Relaxed point defects in Fe6GaB2 (Immm)

Each is one defect in a periodic cell, named by the atoms that it adds and removes. Nearby atoms may have rearranged, and its site needn't be the most stable one. Unless it was free, the lattice is the bulk crystal's, which may come from another functional.

One interstitial H atom (B8Fe24Ga4H, net moment 57.6 μB), relaxed in r2SCAN with the lattice free:
37
Lattice="-6.7269 0.0019 -0.0024 0.002 -7.16 -0.0013 0.0027 0.0014 7.7952" pbc="T T T"
Fe -1.938 -5.747 0.015
Ga -3.353 -3.597 0.029
B -6.707 -2.639 0.005
Fe -1.943 -1.458 0.033
Fe -4.762 -1.449 0.036
Fe -4.752 -5.745 0.063
B -3.329 -0.036 0.908
Fe -5.394 -3.615 1.412
Fe -1.327 -3.555 1.416
Fe -0.119 -5.614 1.921
Fe -6.674 -1.581 1.929
H -5.03 -5.386 1.972
Fe -3.213 -5.159 2.025
Fe -3.387 -2.031 2.015
Fe -4.665 -7.156 2.531
Fe -2.007 -0.058 2.531
B -0.006 -3.578 3.039
B -3.314 -6.237 3.948
Fe -5.307 -5.026 3.88
Fe -1.395 -5.027 3.931
Fe -5.299 -2.162 3.908
Fe -1.392 -2.155 3.913
B -3.354 -0.973 3.94
Ga -6.709 -0.015 3.915
Ga -3.346 -3.592 3.973
B -6.705 -3.593 4.773
Fe -4.701 -0.01 5.346
Fe -1.987 -0.026 5.362
Fe -6.691 -5.581 5.876
Fe -3.366 -5.189 5.862
Fe -3.358 -2.002 5.863
Fe -6.701 -1.608 5.877
Fe -5.358 -3.6 6.394
Fe -1.344 -3.586 6.38
B -3.354 -0.017 6.967
B -0.015 -4.535 7.793
Ga -6.713 -0.018 7.766

One interstitial C atom (B16CFe48Ga8, net moment 113.5 μB), relaxed in r2SCAN with the lattice free:
73
Lattice="6.7082 7.1727 0.0046 6.7283 -7.1916 0.0052 6.7126 -0.0092 -7.7848" pbc="T T T"
Fe 15.39 -1.466 -7.776
Fe 18.208 -1.474 -7.768
Fe 8.67 -1.441 -7.781
Fe 15.387 1.421 -7.773
Ga 10.071 3.579 -7.782
Fe 8.691 1.402 -7.749
B 10.13 -0.053 -6.913
B 16.797 -0.032 -6.906
Fe 14.73 -3.622 -6.408
Fe 12.079 -3.542 -6.403
Fe 12.127 3.593 -6.412
Fe 14.783 3.577 -6.386
Fe 13.227 -5.668 -5.935
Fe 6.748 -1.559 -5.911
Fe 13.462 -1.578 -5.89
Fe 13.423 1.571 -5.889
C 8.398 1.788 -5.852
Fe 10.101 -5.187 -5.809
Fe 10.062 -2.038 -5.808
Fe 10.298 2.052 -5.763
Fe 10.048 5.135 -5.792
Fe 11.446 -0.073 -5.295
Fe 4.669 -0.016 -5.291
Fe 8.795 0.007 -5.29
Fe 15.45 -0.02 -5.308
B 13.395 -3.562 -4.785
B 13.436 3.59 -4.787
Fe 8.105 2.175 -3.955
B 10.072 -6.248 -3.882
Fe 8.137 -5.037 -3.925
Fe 12.03 -5.044 -3.886
Ga 10.086 -3.602 -3.871
Fe 12.038 -2.164 -3.906
Fe 8.134 -2.149 -3.922
B 10.103 -0.988 -3.875
Ga 6.725 -0.002 -3.922
Ga 13.446 -0.013 -3.895
B 10.157 0.885 -3.861
Fe 12.04 2.139 -3.897
Fe 8.126 5.017 -3.922
Fe 12.025 5.031 -3.926
B 10.056 6.223 -3.878
Ga 10.076 3.581 -3.793
B 6.735 -3.579 -3.053
B 6.713 3.582 -3.055
Fe 4.717 0.02 -2.474
Fe 8.735 -0.025 -2.482
Fe 11.459 -0.035 -2.441
Fe 15.433 -0.022 -2.449
Fe 10.041 -5.191 -1.965
Fe 10.089 -2.021 -1.956
Fe 6.723 -1.585 -1.957
Fe 10.07 1.957 -1.962
Fe 10.08 5.203 -1.959
Fe 13.44 -1.636 -1.949
Fe 6.771 1.585 -1.948
Fe 13.45 1.609 -1.946
Fe 5.353 -3.571 -1.472
Fe 8.087 3.588 -1.46
Fe 8.077 -3.581 -1.432
Fe 5.366 3.565 -1.444
B 3.37 0.003 -0.863
B 10.077 -0.027 -0.86
B 6.654 -4.491 -0.052
Ga 13.444 -0.014 -0.115
B 6.709 -2.618 -0.038
Fe 4.774 -1.442 -0.007
Ga 6.726 -0.004 -0.042
Fe 4.782 1.438 -0.027
Fe 11.48 1.428 -0.011
B 6.74 2.642 -0.031
Ga 10.074 3.579 -0.013
B 6.736 4.535 -0.036

One interstitial N atom (B16Fe48Ga8N, net moment 114.3 μB), relaxed in r2SCAN with the lattice free:
73
Lattice="6.7103 7.1726 0.0061 6.739 -7.1995 0.004 6.7188 -0.0146 -7.7842" pbc="T T T"
Fe 15.403 -1.48 -7.776
Fe 18.224 -1.485 -7.759
Fe 8.677 -1.443 -7.78
Fe 8.709 1.402 -7.753
Fe 15.398 1.409 -7.766
B 10.149 -0.071 -6.918
B 16.808 -0.045 -6.903
Fe 14.732 -3.632 -6.425
Fe 12.08 -3.543 -6.393
Fe 12.14 3.587 -6.41
Fe 14.792 3.571 -6.39
Fe 13.234 -5.678 -5.938
Fe 6.762 -1.56 -5.913
Fe 13.485 -1.588 -5.889
Fe 13.439 1.563 -5.89
N 8.405 1.783 -5.851
Fe 10.11 -5.196 -5.808
Fe 10.064 -2.045 -5.808
Fe 10.315 2.045 -5.759
Fe 10.048 5.126 -5.788
Fe 11.469 -0.09 -5.304
Fe 4.67 -0.02 -5.291
Fe 8.817 -0.001 -5.273
Fe 15.467 -0.032 -5.301
B 13.399 -3.563 -4.78
B 13.451 3.585 -4.789
B 10.085 -6.259 -3.881
Fe 12.04 -5.057 -3.886
Fe 8.151 -5.042 -3.931
Ga 10.1 -3.608 -3.87
Fe 8.146 -2.154 -3.921
Fe 12.052 -2.174 -3.9
B 10.124 -1.002 -3.873
Ga 6.724 -0.014 -3.916
Ga 13.461 -0.02 -3.894
B 10.197 0.863 -3.851
Fe 12.055 2.137 -3.904
Fe 8.101 2.164 -3.948
Fe 8.133 5.009 -3.921
Fe 12.035 5.024 -3.932
B 10.059 6.217 -3.877
Ga 10.089 3.576 -3.782
B 6.746 -3.581 -3.057
B 6.717 3.578 -3.049
Fe 4.717 0.012 -2.479
Fe 8.748 -0.035 -2.487
Fe 11.483 -0.045 -2.425
Fe 15.446 -0.031 -2.449
Fe 10.052 -5.201 -1.964
Fe 10.103 -2.028 -1.955
Fe 6.728 -1.591 -1.958
Fe 13.463 -1.647 -1.95
Fe 10.076 1.945 -1.959
Fe 10.078 5.201 -1.957
Fe 6.778 1.582 -1.949
Fe 13.465 1.609 -1.948
Fe 5.347 -3.574 -1.488
Fe 8.095 3.584 -1.458
Fe 8.082 -3.584 -1.426
Fe 5.374 3.569 -1.438
B 3.375 0.003 -0.868
B 10.084 -0.037 -0.856
B 6.633 -4.481 -0.062
Ga 13.451 -0.022 -0.125
B 6.706 -2.616 -0.04
Fe 4.778 -1.445 -0.013
Ga 6.73 -0.01 -0.043
Fe 4.79 1.438 -0.027
Fe 11.485 1.417 -0.003
B 6.745 2.641 -0.032
Ga 3.367 3.594 -0.001
Ga 10.08 3.574 -0.013
B 6.742 4.536 -0.034

One interstitial O atom (B16Fe48Ga8O, net moment 115.1 μB), relaxed in r2SCAN with the lattice free:
73
Lattice="6.7276 7.1952 0.0003 6.7276 -7.1952 0.0003 6.7271 0 -7.8052" pbc="T T T"
B 13.416 -4.525 -7.772
B 13.416 4.522 -7.772
Ga 6.509 -0.002 -7.349
B 10.095 -0.002 -6.976
B 16.827 -0.002 -6.963
Fe 12.092 -3.55 -6.376
Fe 14.813 -3.543 -6.406
Fe 12.092 3.546 -6.376
Fe 14.813 3.539 -6.406
Fe 10.108 -5.203 -5.865
Fe 13.464 -1.557 -5.899
Fe 13.464 1.554 -5.899
Fe 10.108 5.2 -5.865
Fe 10.062 -2.007 -5.849
Fe 6.788 -1.73 -5.827
Fe 6.788 1.726 -5.827
Fe 10.062 2.004 -5.849
Fe 8.696 -0.002 -5.399
Fe 4.732 -0.002 -5.346
Fe 11.401 -0.002 -5.336
Fe 15.494 -0.002 -5.319
B 13.464 -3.545 -4.767
B 13.464 3.542 -4.767
B 10.158 -6.224 -3.952
Ga 10.083 -3.625 -3.951
Ga 10.083 3.621 -3.951
B 10.158 6.22 -3.952
Fe 8.13 -5.073 -3.896
Fe 12.062 -5.022 -3.91
Fe 8.146 -2.192 -3.876
Fe 12.016 -2.145 -3.931
B 10.034 -0.948 -3.941
Ga 6.744 -0.002 -3.938
Ga 13.432 -0.002 -3.938
B 10.034 0.945 -3.941
Fe 12.016 2.142 -3.931
Fe 8.146 2.188 -3.876
Fe 12.062 5.018 -3.91
Fe 8.13 5.069 -3.896
B 6.718 -3.639 -3.026
B 6.718 3.635 -3.026
Fe 11.363 -0.002 -2.574
Fe 15.591 -0.002 -2.596
Fe 4.759 -0.002 -2.527
Fe 8.718 -0.002 -2.485
Fe 10.169 -5.185 -2.003
Fe 10.081 -2.022 -2.017
Fe 10.081 2.018 -2.017
Fe 10.169 5.181 -2.003
Fe 6.737 -1.609 -1.946
Fe 13.33 -1.586 -1.918
Fe 6.737 1.606 -1.946
Fe 13.33 1.582 -1.918
Fe 5.393 -3.587 -1.401
Fe 8.061 -3.634 -1.417
Fe 5.393 3.583 -1.401
Fe 8.061 3.631 -1.417
O 14.338 -0.002 -1.13
B 3.501 -0.002 -0.902
B 10.112 -0.002 -0.904
Ga 6.734 -0.002 -0.055
Ga 10.092 -3.597 -0.025
B 6.738 -2.635 -0.015
Fe 1.949 -1.469 -0.025
Fe 4.789 -1.457 0.001
Fe 11.468 -1.474 -0.041
Fe 8.686 -1.437 -0.034
Fe 8.686 1.434 -0.034
Fe 1.949 1.465 -0.025
Fe 4.789 1.454 0.001
Fe 11.468 1.471 -0.041
B 6.738 2.632 -0.015
Ga 10.092 3.593 -0.025

One interstitial F atom (B16FFe48Ga8, net moment 115.9 μB), relaxed in r2SCAN with the lattice free:
73
Lattice="6.7575 7.131 -0.0585 6.7967 -7.1715 -0.0338 -6.725 0.0341 -7.7923" pbc="T T T"
Fe -4.758 -1.368 -7.794
Fe 4.856 -1.43 -7.827
B -3.281 -0.014 -6.97
B 3.427 -0.005 -6.988
Fe 1.324 -3.428 -6.516
Fe -1.245 3.638 -6.476
Fe -1.318 -3.473 -6.448
Fe 1.414 3.581 -6.44
Fe 6.883 -1.541 -5.988
Fe 6.43 1.527 -6.014
F 1.755 -5.354 -5.897
Fe 3.385 -2.036 -5.864
Fe 0.048 -1.528 -5.919
Fe 0.038 1.594 -5.928
Fe 3.433 2.001 -5.89
Fe 3.424 5.122 -5.899
Fe -2.959 2.068 -5.805
Fe 2.057 0.014 -5.378
Fe -1.968 -0.063 -5.312
Fe 4.716 -0.043 -5.343
Fe 2.148 7.023 -5.303
B -0.005 -3.522 -4.79
B 0.045 3.6 -4.831
Fe 5.447 -5.014 -3.959
Fe 1.472 -2.169 -3.965
Fe 5.412 -2.147 -4.025
B 3.39 -0.977 -3.951
Ga 6.801 -0.009 -3.991
B 3.432 0.938 -3.961
Fe 5.373 2.146 -3.954
Fe 1.469 2.154 -3.957
Ga 3.43 3.597 -3.958
Fe 5.409 5.005 -3.953
B 3.567 -6.283 -3.887
Ga 3.467 -3.589 -3.879
Ga 0.05 0.014 -3.92
Fe 1.447 5.002 -3.945
B 3.481 6.12 -3.912
Fe 8.211 2.123 -3.764
B 6.832 -3.57 -3.116
B 6.781 3.582 -3.097
Fe 8.878 -0.054 -2.623
Fe 2.09 0.032 -2.569
Fe 4.771 -0.061 -2.541
Fe -1.942 -0.021 -2.402
Fe 3.477 2.015 -2.056
Fe 3.395 -5.186 -2.001
Fe 3.318 -1.996 -2.011
Fe 0.121 -1.574 -1.956
Fe 6.817 -1.577 -2.03
Fe 6.719 1.546 -1.97
Fe 0.044 1.615 -1.967
Fe 3.38 5.138 -1.996
Fe 5.381 -3.549 -1.565
Fe 8.106 3.528 -1.457
Fe 5.425 3.622 -1.485
Fe 8.115 -3.557 -1.437
B 3.415 -0.022 -0.929
B 10.161 -0.041 -0.943
Fe 1.985 1.438 -0.262
B 6.669 -4.459 -0.115
B 6.716 -2.559 -0.114
Fe 4.787 -1.445 -0.073
Fe 8.75 -1.441 -0.081
Ga -0.028 0.019 -0.088
Ga 6.766 -0.036 -0.068
Fe 4.823 1.414 -0.072
Fe 8.727 1.406 -0.069
Fe 11.546 1.403 -0.101
B 6.764 2.622 -0.065
B 6.807 4.538 -0.075
Ga 3.389 -3.585 -0.047
Ga 3.395 3.57 -0.035

One interstitial He atom (B16Fe48Ga8He, net moment 114.5 μB), relaxed in r2SCAN with the lattice free:
73
Lattice="6.7323 7.1497 -0.0268 6.7434 -7.16 -0.0151 -6.7136 0.0115 -7.7988" pbc="T T T"
B -3.346 0.019 -6.957
B 3.395 -0.018 -6.973
Fe 1.251 -3.472 -6.573
Fe -1.277 3.606 -6.453
Fe -1.354 -3.545 -6.429
Fe 1.382 3.562 -6.414
Fe -0.002 -1.572 -5.903
Fe 6.802 -1.563 -5.94
Fe 0.013 1.563 -5.922
Fe 6.614 1.577 -5.937
Fe 3.386 1.985 -5.873
Fe 3.339 5.147 -5.879
Fe 3.424 -2.02 -5.841
Fe -2.993 1.969 -5.848
He 2.117 -4.536 -5.587
Fe 2.033 -0.025 -5.367
Fe 8.791 0.005 -5.38
Fe -1.995 -0.088 -5.312
Fe 4.715 -0.009 -5.343
B 0.003 -3.575 -4.797
B 0.018 3.576 -4.816
Fe 5.361 -2.134 -3.983
Ga 6.755 0.008 -3.962
Fe 1.432 2.131 -3.951
Ga 3.385 3.579 -3.96
B 3.411 -6.23 -3.922
Fe 1.459 -2.182 -3.94
B 3.378 -0.961 -3.93
Ga 0.029 -0.021 -3.924
B 3.381 0.94 -3.949
Fe -1.363 2.117 -3.93
Fe 5.335 2.149 -3.933
Fe 1.419 5.004 -3.937
Fe 5.347 4.999 -3.929
B 3.374 6.171 -3.932
Ga 3.455 -3.587 -3.814
Fe 8.152 2.121 -3.747
B 6.757 -3.583 -3.09
B 6.739 3.591 -3.071
Fe 8.783 -0.043 -2.558
Fe -1.994 -0.028 -2.486
Fe 2.043 0.01 -2.54
Fe 4.724 -0.011 -2.524
Fe 3.358 -5.206 -1.981
Fe 3.338 -1.977 -1.986
Fe 6.729 -1.583 -2
Fe 0.021 1.579 -1.965
Fe 3.362 2.011 -2.025
Fe 3.361 5.133 -2.006
Fe 0.056 -1.582 -1.939
Fe 6.679 1.55 -1.934
Fe 5.364 -3.594 -1.5
Fe 5.392 3.605 -1.458
Fe 8.068 -3.57 -1.445
Fe 8.067 3.544 -1.437
B 3.368 -0.002 -0.907
B 10.109 -0.032 -0.919
B 6.692 -4.549 -0.059
B 6.649 -2.581 -0.094
Fe 1.969 1.432 -0.068
Fe 4.807 1.413 -0.095
Fe 11.5 1.415 -0.053
Ga 3.359 -3.59 -0.038
Fe 8.709 -1.453 -0.045
Fe 1.946 -1.425 -0.025
Fe 4.746 -1.433 -0.029
Fe 11.531 -1.446 -0.044
Ga -0.001 0.022 -0.025
Ga 6.738 -0.049 -0.041
Fe 8.679 1.406 -0.04
B 6.737 2.626 -0.04
Ga 3.375 3.565 -0.021
B 6.764 4.529 -0.044

One interstitial S atom (B16Fe48Ga8S, net moment 115.5 μB), relaxed in r2SCAN with the lattice free:
73
Lattice="6.6057 7.4262 -0.0001 6.6056 -7.4263 0.0001 -6.6056 0 -7.8056" pbc="T T T"
Fe -4.711 -1.496 -7.781
Fe -1.908 -1.496 -7.781
Fe 1.894 1.493 -7.781
Fe 4.697 1.493 -7.781
B -3.31 -0.038 -6.953
B 3.296 0.034 -6.953
Fe 1.303 -3.715 -6.481
Fe -1.317 3.711 -6.481
Fe -1.34 -3.715 -6.365
Fe 1.326 3.711 -6.365
Fe 3.296 -1.783 -5.9
Fe 0.049 -1.664 -5.916
Fe 6.543 -1.664 -5.916
Fe -0.063 1.661 -5.916
Fe 6.654 1.661 -5.916
Fe -3.31 1.78 -5.9
Fe 3.296 2.118 -5.846
Fe 3.296 5.305 -5.846
Fe -1.964 -0.129 -5.336
Fe 8.555 -0.129 -5.336
Fe 1.95 0.125 -5.336
Fe 4.642 0.125 -5.336
S 3.296 -3.715 -5.145
B 0.063 -3.715 -4.802
B -0.077 3.711 -4.803
B 3.296 -6.63 -3.898
Fe 1.509 -5.227 -3.934
Fe 5.082 -5.227 -3.934
Fe 1.509 -2.202 -3.934
Fe 5.082 -2.202 -3.934
B 3.296 -0.799 -3.898
Ga -0.007 -0.002 -3.927
Ga 6.599 -0.002 -3.927
B 3.296 1.072 -3.918
Fe 1.317 2.247 -3.935
Fe 5.275 2.247 -3.935
Ga 3.296 3.711 -3.933
Fe 1.317 5.176 -3.935
Fe 5.275 5.176 -3.935
B 3.296 6.351 -3.918
B 6.5 -3.715 -3.081
B 6.697 3.711 -3.081
Ga 3.296 -3.715 -2.899
Fe -1.943 -0.151 -2.471
Fe 8.534 -0.151 -2.471
Fe 1.929 0.147 -2.471
Fe 4.663 0.147 -2.471
Fe 0.077 -1.679 -1.955
Fe 6.515 -1.679 -1.955
Fe -0.091 1.676 -1.955
Fe 6.682 1.676 -1.955
Fe 3.296 2.128 -2.014
Fe 3.296 5.295 -2.014
Fe 3.296 -1.719 -1.918
Fe 9.901 1.715 -1.918
Fe 7.918 -3.715 -1.518
Fe 5.279 3.711 -1.518
Fe 5.282 -3.715 -1.405
Fe 7.915 3.711 -1.405
B 9.901 -0.084 -0.861
B 3.296 0.08 -0.861
Fe 8.492 -1.521 -0.056
Fe 11.311 -1.521 -0.056
Ga -0.007 -0.002 -0.053
Ga 6.599 -0.002 -0.053
Fe 1.887 1.518 -0.056
Fe 4.705 1.518 -0.056
Ga 3.296 3.711 -0.076
B 6.586 -4.664 -0.031
Ga 3.296 -3.715 -0.042
B 6.586 -2.765 -0.031
B 6.611 2.762 -0.031
B 6.611 4.661 -0.031

One interstitial Ni atom (B16Fe48Ga8Ni, net moment 115.8 μB), relaxed in r2SCAN with the lattice free:
73
Lattice="6.7831 7.1095 -0.1136 6.772 -7.099 0.0315 -6.7299 0.0732 -7.8733" pbc="T T T"
Ga 3.442 -3.444 -7.889
Fe 4.965 -1.295 -7.893
Fe -4.667 1.529 -7.86
Fe -1.843 1.477 -7.868
B 0.052 2.672 -7.931
Ga 3.42 3.675 -7.929
Fe -4.819 -1.271 -7.779
Ga 0.057 -0.088 -7.846
B 0.113 -4.633 -7.652
Fe 4.806 1.361 -7.744
B -3.318 0.107 -6.974
B 3.399 0.061 -7.002
Fe 1.4 3.639 -6.56
Fe -1.249 3.681 -6.577
Fe -1.412 -3.642 -6.164
Fe 1.52 -3.552 -6.2
Fe 6.872 -1.357 -6.105
Fe 0.059 1.637 -6.004
Fe 3.449 -1.891 -5.926
Fe -0.023 -1.569 -5.853
Fe 6.929 1.558 -5.921
Fe 3.271 2.053 -5.901
Fe 3.486 5.199 -5.941
Fe 3.544 -5.003 -5.849
Fe 2.009 0.029 -5.401
Fe -1.939 0.064 -5.365
Fe 2.175 -6.954 -5.271
Fe 4.724 0.149 -5.339
B 0.092 3.67 -4.984
B 0.051 -3.557 -4.692
Fe 5.458 -1.989 -4.221
Fe 1.547 5.087 -4.177
Fe 5.424 -4.82 -4.035
Ga 6.853 0.07 -3.994
Fe 1.417 2.238 -4.01
Ga 3.461 3.579 -3.954
Fe 5.419 5.039 -3.971
B 3.522 6.275 -4.014
B 3.531 -6.019 -3.874
Ga 3.428 -3.41 -3.929
Fe 1.406 -2.06 -3.908
B 3.325 -0.866 -3.947
Ga 0.031 0.122 -3.896
B 3.394 1.018 -3.941
Fe 5.429 2.151 -3.94
Fe 8.27 2.184 -3.886
B 6.845 -3.344 -3.213
B 6.822 3.57 -3.077
Fe 8.959 0.122 -2.59
Fe 4.769 -0.125 -2.52
Fe 1.994 0.257 -2.464
Fe -1.907 0.107 -2.42
Fe 5.151 -2.979 -2.073
Fe 7.051 -1.437 -2.097
Fe 3.538 5.222 -2.078
Fe 3.056 -1.884 -1.99
Fe 3.607 1.992 -2.012
Fe 6.6 -5.074 -1.881
Fe 3.612 -4.995 -1.916
Fe 8.481 -3.515 -1.851
Fe 0.075 -1.579 -1.914
Fe 6.716 1.504 -1.937
Fe 8.135 3.485 -1.469
Fe 5.465 3.578 -1.481
B 3.385 0.042 -0.871
B 10.227 0.057 -0.914
B 5.37 -4.063 -0.461
Ga 0.045 0.17 -0.237
Ni 6.805 -2.736 -0.131
Fe 8.868 -1.379 -0.093
Fe 8.716 1.405 -0.098
B 6.832 4.503 -0.108
Fe 4.698 -1.38 -0.037

One interstitial Co atom (B16CoFe48Ga8, net moment 116.2 μB), relaxed in r2SCAN with the lattice free:
73
Lattice="6.7725 7.1638 0 6.7725 -7.1638 0 -6.7725 0 -7.8628" pbc="T T T"
B -0.057 -4.539 -7.86
Fe -2.014 -1.461 -7.859
Ga 6.715 -0.013 -7.856
Fe -2.014 1.434 -7.859
B -0.057 4.512 -7.86
Fe -4.817 -1.451 -7.744
Fe -4.817 1.424 -7.744
B 3.373 -0.013 -7.062
B -3.38 -0.013 -6.934
Fe 1.309 -3.526 -6.484
Fe 1.309 3.5 -6.484
Fe -1.408 -3.693 -6.404
Fe -1.408 3.666 -6.404
Fe -0.161 -1.645 -5.966
Fe 1.608 -0.013 -5.951
Fe -0.161 1.618 -5.966
Fe 3.246 -1.927 -5.889
Fe 6.864 -1.591 -5.92
Fe 6.864 1.564 -5.92
Fe 3.246 1.9 -5.889
Fe 3.402 -5.151 -5.847
Fe 3.402 5.125 -5.847
Fe -2.022 -0.013 -5.355
Fe 4.769 -0.013 -5.43
Fe 8.851 -0.013 -5.314
B 0.05 -3.561 -4.827
B 0.05 3.534 -4.827
B 3.432 -6.227 -3.938
Fe 1.508 -4.987 -3.938
Fe 5.374 -5.023 -3.938
Ga 3.49 -3.552 -3.938
Fe 1.446 -2.162 -3.938
Fe 5.563 -2.24 -3.938
B 3.816 -1.398 -3.938
Ga 0.054 -0.013 -3.938
Co 2.581 -0.013 -3.938
Ga 6.802 -0.013 -3.938
B 3.816 1.372 -3.938
Fe 1.446 2.135 -3.938
Fe 5.563 2.213 -3.938
Ga 3.49 3.526 -3.938
Fe 1.508 4.961 -3.938
Fe 5.374 4.997 -3.938
B 3.432 6.2 -3.938
B 6.823 -3.629 -3.048
B 6.823 3.603 -3.048
Fe 8.851 -0.013 -2.561
Fe -2.022 -0.013 -2.521
Fe 4.769 -0.013 -2.445
Fe 3.402 -5.151 -2.028
Fe 3.246 -1.927 -1.987
Fe 6.864 -1.591 -1.956
Fe 6.864 1.564 -1.956
Fe 3.246 1.9 -1.987
Fe 3.402 5.125 -2.028
Fe 6.611 -5.546 -1.91
Fe 1.608 -0.013 -1.925
Fe 6.611 5.519 -1.91
Fe 5.365 -3.497 -1.472
Fe 5.365 3.471 -1.472
Fe 8.081 -3.664 -1.391
Fe 8.081 3.638 -1.391
B 10.165 -0.013 -0.942
B 3.373 -0.013 -0.814
Fe 8.728 -1.451 -0.132
Fe 8.728 1.424 -0.132
Ga 10.132 -3.595 -0.006
B 6.715 -2.651 -0.016
Fe 11.531 -1.461 -0.016
Ga 6.715 -0.013 -0.019
Fe 11.531 1.434 -0.016
B 6.715 2.625 -0.016
Ga 10.132 3.569 -0.006

One interstitial Cl atom (B16ClFe48Ga8, net moment 115.5 μB), relaxed in r2SCAN with the lattice free:
73
Lattice="6.7735 7.1395 -0.0217 6.8596 -7.2196 0.0117 -6.8106 0.0581 -7.8555" pbc="T T T"
B -0.061 2.649 -7.859
Ga 0.077 -7.129 -7.839
B 0.135 -4.641 -7.788
Ga 3.459 -3.576 -7.832
Fe -4.827 -1.364 -7.85
Fe 2.047 -1.434 -7.846
Ga 0.1 0.035 -7.756
Fe -4.797 1.501 -7.796
B 0.264 -2.792 -7.747
Fe -1.865 -1.434 -7.301
B -3.413 0.049 -6.998
B 3.423 0.037 -7.021
Fe 1.312 3.546 -6.464
Fe -1.369 3.683 -6.458
Fe -1.268 -3.643 -6.435
Fe 1.498 -3.679 -6.294
Fe 3.557 -5.203 -5.877
Fe 3.422 -1.943 -5.888
Fe 0.119 -1.622 -5.898
Fe 6.917 -1.573 -5.947
Fe 6.81 1.53 -5.881
Fe -0.154 1.63 -5.914
Fe 3.416 2.04 -5.926
Fe 3.177 5.138 -5.826
Fe 1.987 0.096 -5.467
Fe 4.747 0.058 -5.356
Fe -2.091 -0.006 -5.306
Fe 8.872 0.052 -5.342
B 0.027 -3.598 -4.769
B -0.023 3.617 -4.823
Ga 3.394 -3.597 -4.057
Fe 5.379 -2.128 -4.147
B 3.229 -0.83 -4.028
Ga -0.018 0.011 -3.969
B 3.302 1.077 -4.012
Fe 1.362 2.168 -4
Fe 1.416 5.026 -3.986
Fe 5.343 5.018 -3.968
B 3.488 -6.181 -3.918
Fe 5.409 -4.994 -3.894
Fe 1.406 -2.149 -3.933
Ga 6.829 -0.025 -3.905
Fe 8.212 2.118 -3.868
Fe 5.381 2.167 -3.944
Ga 3.368 3.562 -3.934
B 3.342 6.247 -3.94
B 6.896 -3.664 -3.061
B 6.776 3.563 -3.043
Fe 4.594 0.148 -2.726
Fe -2.042 0.027 -2.522
Fe 8.933 0.026 -2.54
Fe 1.981 0.135 -2.512
Fe 2.977 -2.089 -2.138
Fe 3.536 -5.113 -2.01
Fe -0.049 1.534 -1.956
Fe 3.448 2.052 -1.994
Fe 3.392 5.17 -2.011
Fe -0.006 -1.562 -1.941
Fe 7.326 -1.631 -1.88
Fe 6.733 1.529 -1.916
Cl 5.121 -1.642 -1.665
Fe 8.283 -3.783 -1.44
Fe 8.08 3.522 -1.389
Fe 5.424 3.581 -1.424
Fe 5.64 -3.768 -1.32
B 10.243 -0.03 -0.908
B 3.302 0.133 -0.895
Fe 8.827 1.422 -0.083
Ga 3.427 -3.578 0.005
Fe 11.682 -1.485 -0.03
Fe 4.859 1.39 -0.017
Fe 11.651 1.365 -0.02
B 6.792 4.515 -0.016
